Relaxed surfaces of ZrNbGa4 (C2/m)

Miller indices refer to the conventional cell with roughly a = 7.9 Å, b = 8.0 Å, c = 6.8 Å, beta = 106.9°. A slab's termination, or an adsorbate's site, needn't be the most stable one. Unless it was free, the lattice is the bulk crystal's, which may come from another functional.

A (001) slab (16 Ga, 4 Nb and 4 Zr atoms), relaxed in RPBE:
24
Lattice="5.6833 0 0 -0.0861 5.6826 0 0 0 26.2546" pbc="T T F"
Ga 4.244 1.418 7.5
Ga 1.353 4.265 7.5
Zr 1.404 1.426 7.838
Nb 4.191 4.255 8.039
Ga 0.007 0.007 9.822
Ga 2.828 0.017 9.822
Ga -0.026 2.828 9.822
Ga 2.79 2.833 9.833
Nb 1.398 1.42 11.7
Zr 4.198 4.262 11.813
Ga 4.222 1.437 12.214
Ga 1.372 4.243 12.214
Ga 2.838 0.032 14.04
Ga -0.011 2.838 14.04
Zr 0.012 0.012 14.441
Nb 2.812 2.855 14.554
Ga 1.42 1.442 16.422
Ga 4.237 1.446 16.433
Ga 1.382 4.258 16.433
Ga 4.203 4.268 16.433
Nb 0.019 0.019 18.216
Zr 2.806 2.849 18.416
Ga 2.857 0.01 18.755
Ga -0.033 2.857 18.755

A (001) slab with CO added as an adsorbate (1 C, 16 Ga, 4 Nb, 1 O and 4 Zr atoms), relaxed in RPBE with the first 16 atoms held:
26
Lattice="5.6833 0 0 -0.0861 5.6826 0 0 0 26.2546" pbc="T T F"
Ga 4.244 1.418 6.25
Ga 1.353 4.265 6.25
Zr 1.404 1.426 6.588
Nb 4.191 4.255 6.789
Ga 0.007 0.007 8.572
Ga 2.828 0.017 8.572
Ga -0.026 2.828 8.572
Ga 2.79 2.833 8.583
Nb 1.398 1.42 10.45
Zr 4.198 4.262 10.563
Ga 4.222 1.437 10.964
Ga 1.372 4.243 10.964
Ga 2.838 0.032 12.79
Ga -0.011 2.838 12.79
Zr 0.012 0.012 13.191
Nb 2.812 2.855 13.304
Ga 1.414 1.435 15.196
Ga 4.248 1.434 15.2
Ga 1.369 4.269 15.2
Ga 4.211 4.275 15.203
Nb 0.019 0.017 17.119
Zr 2.808 2.851 17.15
Ga 2.858 0.01 17.487
Ga -0.034 2.855 17.487
C 0.032 0.037 19.235
O 0.037 0.045 20.399

A (001) slab with CO added as an adsorbate (1 C, 16 Ga, 4 Nb, 1 O and 4 Zr atoms), relaxed in RPBE with the first 16 atoms held:
26
Lattice="5.6833 0 0 -0.0861 5.6826 0 0 0 26.2546" pbc="T T F"
Ga 4.244 1.418 6.25
Ga 1.353 4.265 6.25
Zr 1.404 1.426 6.588
Nb 4.191 4.255 6.789
Ga 0.007 0.007 8.572
Ga 2.828 0.017 8.572
Ga -0.026 2.828 8.572
Ga 2.79 2.833 8.583
Nb 1.398 1.42 10.45
Zr 4.198 4.262 10.563
Ga 4.222 1.437 10.964
Ga 1.372 4.243 10.964
Ga 2.838 0.032 12.79
Ga -0.011 2.838 12.79
Zr 0.012 0.012 13.191
Nb 2.812 2.855 13.304
Ga 1.424 1.446 15.183
Ga 4.23 1.451 15.192
Ga 1.387 4.252 15.193
Ga 4.198 4.262 15.192
Nb 0.018 0.018 16.951
Zr 2.806 2.849 17.233
Ga 2.856 0.009 17.529
Ga -0.034 2.855 17.529
C 2.799 2.838 19.497
O 2.795 2.832 20.654
